Relaxed structures from a DFT study of F on O's site in HfO2 (P21/c)

They can include metastable forms and reference structures, such as a clean host or a free molecule. Learned potentials proposed many of the starting structures, and made any amorphous part.

A periodic cell (1 F, 48 Hf and 95 O atoms, net moment 1 μB), relaxed in HSE06:
144
Lattice="-4.2489 10.3633 -5.2169 4.2489 10.3633 5.2169 11.0918 -5.1816 -5.2374" pbc="T T T"
Hf 7.672 5.308 -8.884
O 6.16 6.505 -7.955
O 6.663 3.859 -7.737
O 6.636 9.016 -7.725
O 8.486 6.075 -7.078
O 8.476 0.864 -7.036
O 3.363 6.056 -7.035
O 8.475 11.24 -7.033
Hf 5.086 10.141 -6.754
Hf 5.063 4.971 -6.743
Hf 7.309 2.372 -6.306
Hf 2.185 7.564 -6.314
Hf 7.305 7.558 -6.308
O 9.025 3.473 -6.056
O 9.044 -1.733 -6.042
O 3.899 3.468 -6.019
O -1.207 8.644 -6.026
O 3.909 8.64 -6.029
O 9.006 8.653 -6
O 10.849 1.251 -5.355
O 10.958 -3.933 -5.325
O 5.739 1.254 -5.339
O 0.619 6.449 -5.34
O 5.737 6.434 -5.342
O 10.844 6.436 -5.346
O 0.627 11.623 -5.336
O 5.744 11.605 -5.343
O 10.847 11.611 -5.34
O 6.218 3.922 -5.133
O 1.104 9.11 -5.111
O 6.218 9.097 -5.109
O 8.053 1.719 -4.438
O 2.938 6.896 -4.429
O 8.051 6.889 -4.433
F -2.141 12.096 -4.371
O 2.95 12.063 -4.44
O 8.041 12.074 -4.433
Hf 9.772 2.808 -4.154
Hf 9.742 13.146 -4.158
Hf -0.312 13.32 -4.157
Hf 9.769 -2.376 -4.148
Hf 4.648 2.809 -4.137
Hf -0.462 7.989 -4.144
Hf 4.65 7.989 -4.136
Hf 9.761 7.988 -4.138
Hf 4.645 13.173 -4.148
Hf 6.874 0.207 -3.71
Hf 11.997 0.205 -3.698
Hf 1.769 5.405 -3.706
Hf 6.869 5.388 -3.705
Hf 11.99 5.394 -3.711
Hf 1.755 10.593 -3.703
Hf 6.864 10.574 -3.7
Hf 11.979 10.577 -3.714
Hf 6.87 15.756 -3.708
O 8.595 -0.883 -3.44
O 3.462 4.295 -3.396
O 8.597 4.311 -3.436
O -1.637 9.535 -3.447
O 3.468 9.483 -3.412
O 8.586 9.49 -3.411
O 3.476 14.666 -3.423
O 8.595 14.667 -3.417
O 5.305 1.328 -2.737
O 10.419 1.334 -2.74
O 0.194 6.515 -2.728
O 5.309 6.513 -2.731
O 10.434 6.516 -2.731
O 0.204 11.733 -2.723
O 5.305 11.699 -2.73
O 10.421 11.708 -2.729
O 5.309 16.88 -2.734
O 5.783 -1.333 -2.505
O 0.672 3.85 -2.511
O 5.789 3.843 -2.537
O 10.906 3.848 -2.518
O 0.655 9.033 -2.503
O 5.783 9.032 -2.502
O 10.903 9.033 -2.507
O 0.711 14.238 -2.473
O 5.792 14.213 -2.507
O 7.63 0.848 -1.841
O 2.488 0.881 -1.77
O 7.625 6.049 -1.823
O 2.502 6.052 -1.809
O 12.748 6.058 -1.823
O 2.507 11.239 -1.815
O 7.617 11.243 -1.815
O 2.499 16.426 -1.817
Hf 4.22 -0.207 -1.521
Hf -0.901 4.977 -1.526
Hf 4.228 4.971 -1.503
Hf 9.335 4.96 -1.539
Hf 4.216 10.148 -1.529
Hf 9.331 10.149 -1.531
Hf -0.885 10.168 -1.534
Hf -0.91 15.323 -1.517
Hf 4.208 15.333 -1.549
Hf 1.306 2.423 -1.155
Hf 6.453 2.362 -1.121
Hf 11.538 2.374 -1.105
Hf 1.326 7.555 -1.087
Hf 6.448 7.553 -1.097
Hf 11.556 7.555 -1.099
Hf 1.321 12.734 -1.089
Hf 6.431 12.741 -1.094
Hf 1.327 17.909 -1.092
O 3.05 3.441 -0.779
O 8.207 3.422 -0.846
O 13.265 3.462 -0.822
O 3.033 8.651 -0.799
O 8.16 8.652 -0.807
O 3.041 13.828 -0.81
O 9.993 6.437 -0.124
O 4.879 6.483 -0.134
O 4.868 11.627 -0.119
O 5.542 3.897 0.026
O 0.267 3.906 0.108
O 10.481 3.925 0.101
O 0.244 9.108 0.111
O 5.35 9.123 0.111
O 10.474 9.099 0.1
O 0.234 14.282 0.119
O 5.35 14.298 0.102
O 0.221 19.45 0.119
O 2.075 6.886 0.798
O 7.177 6.915 0.791
O 12.319 6.882 0.778
O 2.069 12.079 0.796
O 7.174 12.086 0.805
O 2.061 17.275 0.81
Hf 3.789 7.984 1.081
Hf 8.887 7.987 1.077
Hf 3.778 13.176 1.06
Hf 5.966 5.394 1.501
Hf 6.006 10.578 1.521
O 2.617 9.493 1.816
O 7.723 9.506 1.806
O 2.613 14.682 1.802
O 2.535 4.234 1.882
O 4.412 6.526 2.507
O 4.439 11.713 2.492
O 4.925 9.036 2.727
Hf 3.359 10.141 3.696

A periodic cell (1 F, 48 Hf and 95 O atoms, charge -1), relaxed in HSE06:
144
Lattice="-4.2489 10.3633 -5.2169 4.2489 10.3633 5.2169 11.0918 -5.1816 -5.2374" pbc="T T T"
Hf 7.679 5.313 -8.89
O 6.163 6.504 -7.958
O 6.666 3.86 -7.74
O 6.622 9.013 -7.72
O 8.485 6.073 -7.077
O 8.475 0.863 -7.037
O 3.368 6.061 -7.038
O 8.467 11.24 -7.025
Hf 5.083 10.137 -6.754
Hf 5.067 4.972 -6.745
Hf 7.311 2.375 -6.306
Hf 2.182 7.561 -6.311
Hf 7.308 7.56 -6.306
O 9.029 3.472 -6.062
O 9.042 -1.733 -6.044
O 3.896 3.479 -6.013
O -1.203 8.636 -6.028
O 3.908 8.638 -6.025
O 8.999 8.66 -5.983
O 10.846 1.254 -5.358
O 10.946 -3.938 -5.329
O 5.743 1.255 -5.342
O 0.618 6.449 -5.342
O 5.738 6.432 -5.344
O 10.837 6.44 -5.345
O 0.632 11.613 -5.338
O 5.754 11.595 -5.344
O 10.845 11.61 -5.337
O 6.219 3.923 -5.139
O 1.106 9.104 -5.108
O 6.218 9.092 -5.103
O 2.97 12.036 -4.455
O 8.054 1.721 -4.44
O 2.942 6.889 -4.428
O 8.05 6.891 -4.431
F -2.158 12.099 -4.375
O 8.045 12.077 -4.431
Hf 9.774 2.809 -4.157
Hf 9.745 13.148 -4.16
Hf 4.637 13.177 -4.153
Hf -0.31 13.39 -4.205
Hf 9.771 -2.377 -4.15
Hf 4.642 2.825 -4.124
Hf -0.457 7.983 -4.145
Hf 4.652 7.988 -4.128
Hf 9.758 7.99 -4.136
Hf 6.872 0.204 -3.714
Hf 11.998 0.203 -3.694
Hf 1.785 5.396 -3.693
Hf 6.863 5.385 -3.699
Hf 11.99 5.399 -3.713
Hf 1.749 10.603 -3.705
Hf 6.862 10.577 -3.699
Hf 11.977 10.578 -3.717
Hf 6.868 15.756 -3.707
O -1.634 9.535 -3.452
O 8.592 -0.888 -3.448
O 3.451 4.28 -3.378
O 8.604 4.314 -3.445
O 3.464 9.473 -3.404
O 8.585 9.493 -3.405
O 3.468 14.654 -3.424
O 8.596 14.667 -3.416
O 5.299 1.325 -2.745
O 10.415 1.334 -2.742
O 0.195 6.51 -2.728
O 5.326 6.526 -2.729
O 10.438 6.519 -2.73
O 0.214 11.731 -2.717
O 5.309 11.705 -2.732
O 10.422 11.712 -2.731
O 5.309 16.88 -2.735
O 5.783 -1.335 -2.503
O 0.666 3.847 -2.511
O 5.8 3.848 -2.549
O 10.912 3.848 -2.521
O 0.655 9.027 -2.504
O 5.786 9.046 -2.501
O 10.902 9.036 -2.505
O 0.711 14.243 -2.463
O 5.793 14.22 -2.506
O 7.636 0.834 -1.856
O 2.478 0.86 -1.768
O 7.643 6.048 -1.829
O 2.501 6.052 -1.792
O 12.748 6.06 -1.822
O 2.52 11.254 -1.823
O 7.621 11.254 -1.816
O 2.484 16.426 -1.826
Hf 4.188 15.336 -1.562
Hf 4.22 -0.207 -1.518
Hf -0.9 4.977 -1.527
Hf 9.338 4.953 -1.541
Hf -0.877 10.176 -1.542
Hf 4.215 10.152 -1.529
Hf 9.333 10.156 -1.528
Hf -0.911 15.32 -1.529
Hf 4.24 4.973 -1.42
Hf 1.304 2.416 -1.156
Hf 6.452 2.351 -1.133
Hf 11.535 2.373 -1.104
Hf 1.328 7.552 -1.085
Hf 6.46 7.553 -1.106
Hf 11.553 7.555 -1.097
Hf 1.312 12.734 -1.1
Hf 6.429 12.75 -1.094
Hf 1.327 17.903 -1.1
O 8.245 3.391 -0.868
O 3.049 3.396 -0.811
O 13.266 3.462 -0.823
O 3.023 8.665 -0.793
O 8.167 8.664 -0.806
O 3.034 13.833 -0.807
O 9.995 6.433 -0.124
O 4.897 6.556 -0.142
O 4.865 11.641 -0.123
O 5.662 3.87 -0.005
O 0.265 3.906 0.105
O 10.491 3.925 0.105
O 0.243 9.114 0.11
O 5.35 9.146 0.108
O 10.477 9.095 0.1
O 0.23 14.284 0.121
O 5.347 14.301 0.102
O 0.223 19.452 0.118
O 2.068 6.893 0.808
O 7.181 6.912 0.78
O 12.32 6.88 0.776
O 2.068 12.079 0.792
O 7.175 12.085 0.802
O 2.061 17.274 0.81
Hf 3.792 7.987 1.08
Hf 8.875 7.98 1.076
Hf 3.777 13.18 1.055
Hf 5.907 5.374 1.467
Hf 6.008 10.58 1.518
O 2.616 9.5 1.816
O 7.723 9.506 1.805
O 2.608 14.682 1.802
O 2.479 4.193 1.923
O 4.384 6.539 2.52
O 4.436 11.712 2.487
O 4.925 9.036 2.723
Hf 3.359 10.14 3.693

A periodic cell (1 F, 48 Hf and 95 O atoms, charge +1), relaxed in HSE06:
144
Lattice="-4.2489 10.3633 -5.2169 4.2489 10.3633 5.2169 11.0918 -5.1816 -5.2374" pbc="T T T"
Hf 7.66 5.295 -8.877
O 6.158 6.506 -7.951
O 6.658 3.857 -7.729
O 6.657 9.021 -7.736
O 8.488 6.077 -7.084
O 8.489 11.231 -7.055
O 8.476 0.866 -7.037
O 3.36 6.053 -7.034
Hf 5.091 10.143 -6.757
Hf 5.058 4.97 -6.737
Hf 7.304 2.368 -6.303
Hf 2.19 7.567 -6.317
Hf 7.305 7.558 -6.313
O 9.048 -1.732 -6.042
O 3.902 3.462 -6.019
O 9.019 3.473 -6.047
O -1.208 8.648 -6.025
O 3.911 8.645 -6.033
O 9.019 8.648 -6.029
O 10.855 1.247 -5.351
O 10.852 6.433 -5.354
O 10.963 -3.933 -5.323
O 5.737 1.253 -5.336
O 5.737 6.437 -5.339
O 0.623 6.452 -5.339
O 0.615 11.641 -5.331
O 5.734 11.616 -5.348
O 10.848 11.608 -5.349
O 6.215 3.921 -5.117
O 1.103 9.119 -5.117
O 6.221 9.103 -5.119
O 8.054 1.717 -4.435
O 2.937 6.903 -4.429
O 8.056 6.887 -4.44
F -2.127 12.071 -4.374
O 2.927 12.091 -4.424
O 8.041 12.067 -4.446
Hf 9.77 2.808 -4.151
Hf 9.736 13.143 -4.157
Hf 9.769 -2.376 -4.148
Hf 4.649 2.802 -4.136
Hf -0.464 7.993 -4.144
Hf 4.653 7.987 -4.143
Hf 9.766 7.986 -4.149
Hf -0.336 13.234 -4.12
Hf 4.656 13.17 -4.144
Hf 6.875 0.211 -3.709
Hf 11.997 0.209 -3.717
Hf 1.762 5.411 -3.712
Hf 6.873 5.393 -3.703
Hf 11.99 5.393 -3.714
Hf 1.766 10.577 -3.7
Hf 6.866 10.571 -3.705
Hf 11.982 10.577 -3.715
Hf 6.874 15.757 -3.712
O 8.597 -0.877 -3.432
O 3.465 4.301 -3.405
O 8.589 4.305 -3.424
O -1.643 9.529 -3.44
O 3.475 9.492 -3.42
O 8.588 9.486 -3.422
O 3.49 14.686 -3.424
O 8.595 14.665 -3.418
O 5.31 1.332 -2.728
O 10.428 1.33 -2.746
O 0.193 6.519 -2.729
O 5.302 6.511 -2.729
O 10.431 6.515 -2.738
O 0.193 11.722 -2.731
O 5.302 11.695 -2.732
O 10.42 11.706 -2.733
O 5.312 16.883 -2.736
O 5.788 -1.328 -2.509
O 5.78 3.846 -2.501
O 10.902 3.847 -2.518
O 0.673 3.852 -2.516
O 0.657 9.037 -2.505
O 5.784 9.027 -2.506
O 10.904 9.031 -2.516
O 0.7 14.227 -2.507
O 5.793 14.208 -2.51
O 2.489 0.886 -1.774
O 7.624 0.869 -1.824
O 2.498 6.05 -1.815
O 7.62 6.058 -1.82
O 12.748 6.057 -1.827
O 2.495 11.227 -1.811
O 7.618 11.241 -1.823
O 2.514 16.426 -1.809
Hf 4.216 -0.206 -1.529
Hf -0.903 4.979 -1.529
Hf 4.212 4.971 -1.535
Hf 9.336 4.969 -1.539
Hf 4.218 10.148 -1.529
Hf 9.332 10.148 -1.539
Hf -0.894 10.157 -1.528
Hf -0.895 15.326 -1.521
Hf 4.232 15.334 -1.535
Hf 1.301 2.425 -1.162
Hf 6.458 2.369 -1.108
Hf 11.547 2.37 -1.114
Hf 1.325 7.559 -1.089
Hf 6.444 7.562 -1.098
Hf 11.561 7.556 -1.105
Hf 1.332 12.736 -1.083
Hf 6.437 12.735 -1.095
Hf 1.327 17.918 -1.085
O 3.042 3.447 -0.765
O 8.163 3.461 -0.817
O 13.265 3.459 -0.826
O 3.042 8.642 -0.806
O 8.16 8.653 -0.809
O 3.046 13.827 -0.817
O 4.881 6.442 -0.12
O 9.996 6.442 -0.127
O 4.871 11.621 -0.12
O 0.271 3.903 0.107
O 5.379 3.945 0.111
O 10.472 3.923 0.095
O 0.243 9.102 0.11
O 5.354 9.111 0.11
O 10.481 9.104 0.096
O 0.244 14.283 0.107
O 5.353 14.299 0.1
O 0.218 19.444 0.121
O 2.079 6.887 0.793
O 7.193 6.922 0.793
O 12.32 6.885 0.776
O 2.07 12.082 0.795
O 7.176 12.084 0.804
O 2.062 17.277 0.808
Hf 3.789 7.986 1.08
Hf 8.911 7.999 1.075
Hf 3.78 13.175 1.061
Hf 6.038 5.432 1.522
Hf 6.007 10.576 1.521
O 2.613 4.261 1.812
O 2.619 9.491 1.811
O 7.726 9.504 1.807
O 2.615 14.684 1.798
O 4.447 6.518 2.494
O 4.438 11.713 2.49
O 4.923 9.036 2.727
Hf 3.358 10.142 3.695

The perfect supercell (48 Hf and 96 O atoms), relaxed in DD-r2SCAN:
144
Lattice="-4.2489 10.3633 -5.2169 4.2489 10.3633 5.2169 11.0918 -5.1816 -5.2374" pbc="T T T"
Hf 7.738 5.395 -8.931
O 6.172 6.515 -7.957
O 6.649 3.848 -7.727
O 6.649 9.03 -7.727
O 8.482 0.875 -7.046
O 3.368 6.056 -7.039
O 8.482 6.056 -7.046
O 8.482 11.238 -7.046
Hf 5.083 4.968 -6.754
Hf 5.083 10.149 -6.754
Hf 7.306 2.377 -6.319
Hf 2.192 7.559 -6.312
Hf 7.306 7.559 -6.319
O 9.02 -1.716 -6.034
O 3.907 3.466 -6.027
O 9.02 3.466 -6.034
O -1.207 8.647 -6.02
O 3.907 8.647 -6.027
O 9.02 8.647 -6.034
O 10.853 -3.924 -5.352
O 10.853 1.257 -5.352
O 10.853 6.439 -5.352
O 10.853 11.621 -5.352
O 5.739 1.257 -5.346
O 0.626 6.439 -5.339
O 5.739 6.439 -5.346
O 0.626 11.621 -5.339
O 5.739 11.621 -5.346
O 6.217 3.924 -5.115
O 1.103 9.106 -5.109
O 6.217 9.106 -5.115
O 8.05 1.716 -4.434
O 2.936 6.898 -4.427
O 8.05 6.898 -4.434
O -2.178 12.079 -4.421
O 2.936 12.079 -4.427
O 8.05 12.079 -4.434
Hf 9.764 -2.377 -4.149
Hf 4.651 2.805 -4.142
Hf 9.764 2.805 -4.149
Hf -0.463 7.986 -4.136
Hf 4.651 7.986 -4.142
Hf 9.764 7.986 -4.149
Hf -0.463 13.168 -4.136
Hf 4.651 13.168 -4.142
Hf 9.764 13.168 -4.149
Hf 6.873 0.214 -3.707
Hf 11.987 0.214 -3.714
Hf 1.76 5.395 -3.7
Hf 6.873 5.395 -3.707
Hf 11.987 5.395 -3.714
Hf 1.76 10.577 -3.7
Hf 6.873 10.577 -3.707
Hf 11.987 10.577 -3.714
Hf 6.873 15.759 -3.707
O 8.588 -0.875 -3.422
O 3.475 4.307 -3.415
O 8.588 4.307 -3.422
O -1.639 9.488 -3.408
O 3.475 9.488 -3.415
O 8.588 9.488 -3.422
O 3.475 14.67 -3.415
O 8.588 14.67 -3.422
O 5.307 1.333 -2.734
O 10.421 1.333 -2.74
O 0.194 6.515 -2.727
O 5.307 6.515 -2.734
O 10.421 6.515 -2.74
O 0.194 11.697 -2.727
O 5.307 11.697 -2.734
O 10.421 11.697 -2.74
O 5.307 16.878 -2.734
O 5.784 -1.333 -2.504
O 0.671 3.848 -2.497
O 5.784 3.848 -2.504
O 10.898 3.848 -2.511
O 0.671 9.03 -2.497
O 5.784 9.03 -2.504
O 10.898 9.03 -2.511
O 0.671 14.211 -2.497
O 5.784 14.211 -2.504
O 2.504 0.875 -1.815
O 7.617 0.875 -1.822
O 2.504 6.056 -1.815
O 7.617 6.056 -1.822
O 12.731 6.056 -1.829
O 2.504 11.238 -1.815
O 7.617 11.238 -1.822
O 2.504 16.42 -1.815
Hf 4.218 -0.214 -1.531
Hf -0.895 4.968 -1.524
Hf 4.218 4.968 -1.531
Hf 9.332 4.968 -1.537
Hf -0.895 10.149 -1.524
Hf 4.218 10.149 -1.531
Hf 9.332 10.149 -1.537
Hf -0.895 15.331 -1.524
Hf 4.218 15.331 -1.531
Hf 1.328 2.377 -1.088
Hf 6.441 2.377 -1.095
Hf 11.555 2.377 -1.102
Hf 1.328 7.559 -1.088
Hf 6.441 7.559 -1.095
Hf 11.555 7.559 -1.102
Hf 1.328 12.74 -1.088
Hf 6.441 12.74 -1.095
Hf 1.328 17.922 -1.088
O 3.042 3.466 -0.803
O 8.156 3.466 -0.81
O 13.269 3.466 -0.817
O 3.042 8.647 -0.803
O 8.156 8.647 -0.81
O 3.042 13.829 -0.803
O 4.875 6.439 -0.122
O 9.988 6.439 -0.129
O 4.875 11.621 -0.122
O 0.239 3.924 0.115
O 5.352 3.924 0.108
O 10.466 3.924 0.101
O 0.239 9.106 0.115
O 5.352 9.106 0.108
O 10.466 9.106 0.101
O 0.239 14.287 0.115
O 5.352 14.287 0.108
O 0.239 19.469 0.115
O 2.071 6.898 0.796
O 7.185 6.898 0.79
O 12.298 6.898 0.783
O 2.071 12.079 0.796
O 7.185 12.079 0.79
O 2.071 17.261 0.796
Hf 3.786 7.986 1.081
Hf 8.9 7.986 1.075
Hf 3.786 13.168 1.081
Hf 6.009 5.395 1.517
Hf 6.009 10.577 1.517
O 2.61 4.307 1.809
O 2.61 9.488 1.809
O 7.723 9.488 1.802
O 2.61 14.67 1.809
O 4.443 6.515 2.49
O 4.443 11.697 2.49
O 4.92 9.03 2.72
Hf 3.354 10.149 3.693

The perfect supercell (48 Hf and 96 O atoms), relaxed in r2SCAN:
144
Lattice="-4.2489 10.3633 -5.2169 4.2489 10.3633 5.2169 11.0918 -5.1816 -5.2374" pbc="T T T"
Hf 7.735 5.399 -8.932
O 6.163 6.517 -7.954
O 6.658 3.846 -7.731
O 6.658 9.028 -7.731
O 8.474 0.861 -7.03
O 3.36 6.042 -7.024
O 8.474 6.042 -7.03
O 8.474 11.224 -7.03
Hf 5.086 4.965 -6.753
Hf 5.086 10.146 -6.753
Hf 7.302 2.374 -6.32
Hf 2.189 7.555 -6.313
Hf 7.302 7.555 -6.32
O 9.028 -1.73 -6.049
O 3.915 3.452 -6.043
O 9.028 3.452 -6.049
O -1.199 8.633 -6.036
O 3.915 8.633 -6.043
O 9.028 8.633 -6.049
O 10.844 -3.926 -5.349
O 5.731 1.256 -5.342
O 10.844 1.256 -5.349
O 0.617 6.437 -5.335
O 5.731 6.437 -5.342
O 10.844 6.437 -5.349
O 0.617 11.619 -5.335
O 5.731 11.619 -5.342
O 10.844 11.619 -5.349
O 6.226 3.926 -5.119
O 1.112 9.108 -5.112
O 6.226 9.108 -5.119
O 8.042 1.73 -4.418
O 2.928 6.912 -4.412
O 8.042 6.912 -4.418
O -2.185 12.093 -4.405
O 2.928 12.093 -4.412
O 8.042 12.093 -4.418
Hf 9.768 -2.374 -4.148
Hf 4.654 2.808 -4.141
Hf 9.768 2.808 -4.148
Hf -0.46 7.99 -4.134
Hf 4.654 7.99 -4.141
Hf 9.768 7.99 -4.148
Hf -0.46 13.171 -4.134
Hf 4.654 13.171 -4.141
Hf 9.768 13.171 -4.148
Hf 6.87 0.217 -3.708
Hf 11.984 0.217 -3.715
Hf 1.757 5.399 -3.701
Hf 6.87 5.399 -3.708
Hf 11.984 5.399 -3.715
Hf 1.757 10.58 -3.701
Hf 6.87 10.58 -3.708
Hf 11.984 10.58 -3.715
Hf 6.87 15.762 -3.708
O 8.596 -0.861 -3.438
O 3.482 4.321 -3.431
O 8.596 4.321 -3.438
O -1.631 9.502 -3.424
O 3.482 9.502 -3.431
O 8.596 9.502 -3.438
O 3.482 14.684 -3.431
O 8.596 14.684 -3.438
O 5.298 1.335 -2.73
O 10.412 1.335 -2.737
O 0.185 6.517 -2.723
O 5.298 6.517 -2.73
O 10.412 6.517 -2.737
O 0.185 11.699 -2.723
O 5.298 11.699 -2.73
O 10.412 11.699 -2.737
O 5.298 16.88 -2.73
O 5.793 -1.335 -2.507
O 0.68 3.846 -2.5
O 5.793 3.846 -2.507
O 10.907 3.846 -2.514
O 0.68 9.028 -2.5
O 5.793 9.028 -2.507
O 10.907 9.028 -2.514
O 0.68 14.21 -2.5
O 5.793 14.21 -2.507
O 2.496 0.861 -1.8
O 7.609 0.861 -1.807
O 2.496 6.042 -1.8
O 7.609 6.042 -1.807
O 12.723 6.042 -1.813
O 2.496 11.224 -1.8
O 7.609 11.224 -1.807
O 2.496 16.406 -1.8
Hf 4.222 -0.217 -1.529
Hf -0.892 4.965 -1.522
Hf 4.222 4.965 -1.529
Hf 9.335 4.965 -1.536
Hf -0.892 10.146 -1.522
Hf 4.222 10.146 -1.529
Hf 9.335 10.146 -1.536
Hf -0.892 15.328 -1.522
Hf 4.222 15.328 -1.529
Hf 1.324 2.374 -1.089
Hf 6.438 2.374 -1.096
Hf 11.551 2.374 -1.103
Hf 1.324 7.555 -1.089
Hf 6.438 7.555 -1.096
Hf 11.551 7.555 -1.103
Hf 1.324 12.737 -1.089
Hf 6.438 12.737 -1.096
Hf 1.324 17.919 -1.089
O 3.05 3.452 -0.819
O 8.164 3.452 -0.826
O 13.277 3.452 -0.832
O 3.05 8.633 -0.819
O 8.164 8.633 -0.826
O 3.05 13.815 -0.819
O 4.866 6.437 -0.118
O 9.98 6.437 -0.125
O 4.866 11.619 -0.118
O 0.247 3.926 0.112
O 5.361 3.926 0.105
O 10.475 3.926 0.098
O 0.247 9.108 0.112
O 5.361 9.108 0.105
O 10.475 9.108 0.098
O 0.247 14.289 0.112
O 5.361 14.289 0.105
O 0.247 19.471 0.112
O 2.063 6.912 0.812
O 7.177 6.912 0.805
O 12.291 6.912 0.798
O 2.063 12.093 0.812
O 7.177 12.093 0.805
O 2.064 17.275 0.812
Hf 3.789 7.99 1.083
Hf 8.903 7.99 1.076
Hf 3.789 13.171 1.083
Hf 6.005 5.399 1.516
Hf 6.005 10.58 1.516
O 2.618 4.321 1.793
O 2.618 9.502 1.793
O 7.731 9.502 1.786
O 2.618 14.684 1.793
O 4.434 6.517 2.493
O 4.434 11.699 2.493
O 4.929 9.028 2.717
Hf 3.357 10.146 3.694

A periodic cell (1 F, 48 Hf and 95 O atoms, net moment 1 μB), relaxed in HSE06:
144
Lattice="-4.2489 10.3633 -5.2169 4.2489 10.3633 5.2169 11.0918 -5.1816 -5.2374" pbc="T T T"
Hf 7.672 5.308 -8.885
O 6.16 6.505 -7.955
O 6.664 3.859 -7.737
O 6.636 9.016 -7.725
O 8.486 6.075 -7.079
O 8.476 0.865 -7.036
O 3.363 6.056 -7.036
O 8.475 11.24 -7.033
Hf 5.086 10.142 -6.755
Hf 5.063 4.971 -6.744
Hf 7.309 2.372 -6.306
Hf 2.185 7.564 -6.314
Hf 7.305 7.559 -6.309
O 9.026 3.473 -6.056
O 9.045 -1.732 -6.042
O 3.899 3.469 -6.02
O -1.206 8.644 -6.026
O 3.909 8.64 -6.03
O 9.007 8.654 -6
O 10.849 1.252 -5.355
O 10.958 -3.932 -5.326
O 5.74 1.255 -5.339
O 0.619 6.449 -5.341
O 5.737 6.435 -5.343
O 10.844 6.436 -5.347
O 0.627 11.624 -5.336
O 5.744 11.606 -5.343
O 10.847 11.611 -5.34
O 6.218 3.923 -5.134
O 1.105 9.11 -5.112
O 6.218 9.098 -5.109
O 8.053 1.72 -4.438
O 2.938 6.897 -4.429
O 8.052 6.89 -4.433
F -2.141 12.096 -4.372
O 2.95 12.063 -4.44
O 8.042 12.075 -4.433
Hf 9.772 2.809 -4.155
Hf 9.742 13.147 -4.158
Hf -0.313 13.32 -4.158
Hf 9.77 -2.376 -4.148
Hf 4.648 2.81 -4.137
Hf -0.462 7.99 -4.144
Hf 4.65 7.989 -4.136
Hf 9.762 7.988 -4.139
Hf 4.645 13.173 -4.148
Hf 6.874 0.207 -3.71
Hf 11.997 0.206 -3.699
Hf 1.769 5.406 -3.706
Hf 6.869 5.388 -3.706
Hf 11.99 5.395 -3.712
Hf 1.755 10.593 -3.703
Hf 6.864 10.574 -3.7
Hf 11.98 10.578 -3.714
Hf 6.87 15.757 -3.709
O 8.595 -0.882 -3.441
O 3.462 4.296 -3.397
O 8.597 4.311 -3.437
O -1.637 9.536 -3.448
O 3.469 9.483 -3.413
O 8.586 9.49 -3.411
O 3.476 14.667 -3.423
O 8.595 14.668 -3.418
O 5.305 1.329 -2.737
O 10.419 1.335 -2.741
O 0.194 6.515 -2.729
O 5.31 6.514 -2.732
O 10.434 6.517 -2.732
O 0.205 11.734 -2.724
O 5.305 11.699 -2.73
O 10.421 11.709 -2.73
O 5.309 16.881 -2.735
O 5.784 -1.332 -2.506
O 5.789 3.844 -2.537
O 10.906 3.849 -2.519
O 0.673 3.85 -2.511
O 0.655 9.033 -2.504
O 5.784 9.032 -2.502
O 10.903 9.034 -2.507
O 0.711 14.239 -2.474
O 5.792 14.213 -2.508
O 7.63 0.848 -1.841
O 2.488 0.881 -1.77
O 7.626 6.05 -1.824
O 2.502 6.053 -1.81
O 12.748 6.059 -1.823
O 2.507 11.24 -1.816
O 7.617 11.244 -1.816
O 2.5 16.427 -1.818
Hf 4.22 -0.206 -1.522
Hf -0.901 4.978 -1.526
Hf 4.228 4.971 -1.503
Hf 9.335 4.961 -1.54
Hf 4.216 10.148 -1.529
Hf 9.331 10.15 -1.531
Hf -0.885 10.169 -1.535
Hf -0.909 15.323 -1.518
Hf 4.209 15.334 -1.549
Hf 1.306 2.424 -1.155
Hf 6.453 2.362 -1.121
Hf 11.538 2.374 -1.106
Hf 1.326 7.555 -1.087
Hf 6.448 7.554 -1.097
Hf 11.556 7.555 -1.099
Hf 1.322 12.734 -1.09
Hf 6.431 12.742 -1.094
Hf 1.327 17.91 -1.093
O 3.05 3.441 -0.78
O 8.207 3.422 -0.846
O 13.265 3.462 -0.822
O 3.033 8.652 -0.8
O 8.161 8.653 -0.807
O 3.041 13.828 -0.81
O 9.994 6.437 -0.124
O 4.88 6.484 -0.134
O 4.868 11.628 -0.119
O 5.542 3.897 0.026
O 0.267 3.906 0.107
O 10.481 3.925 0.101
O 0.244 9.108 0.11
O 5.351 9.123 0.111
O 10.475 9.099 0.1
O 0.235 14.283 0.119
O 5.35 14.299 0.101
O 0.221 19.45 0.119
O 2.075 6.887 0.798
O 7.177 6.916 0.791
O 12.319 6.883 0.777
O 2.069 12.08 0.796
O 7.174 12.087 0.804
O 2.061 17.276 0.81
Hf 3.789 7.985 1.08
Hf 8.888 7.987 1.077
Hf 3.778 13.177 1.06
Hf 5.966 5.395 1.5
Hf 6.007 10.578 1.521
O 2.617 9.494 1.815
O 7.723 9.507 1.806
O 2.613 14.683 1.801
O 2.535 4.235 1.881
O 4.412 6.527 2.507
O 4.439 11.714 2.492
O 4.925 9.037 2.726
Hf 3.359 10.142 3.695
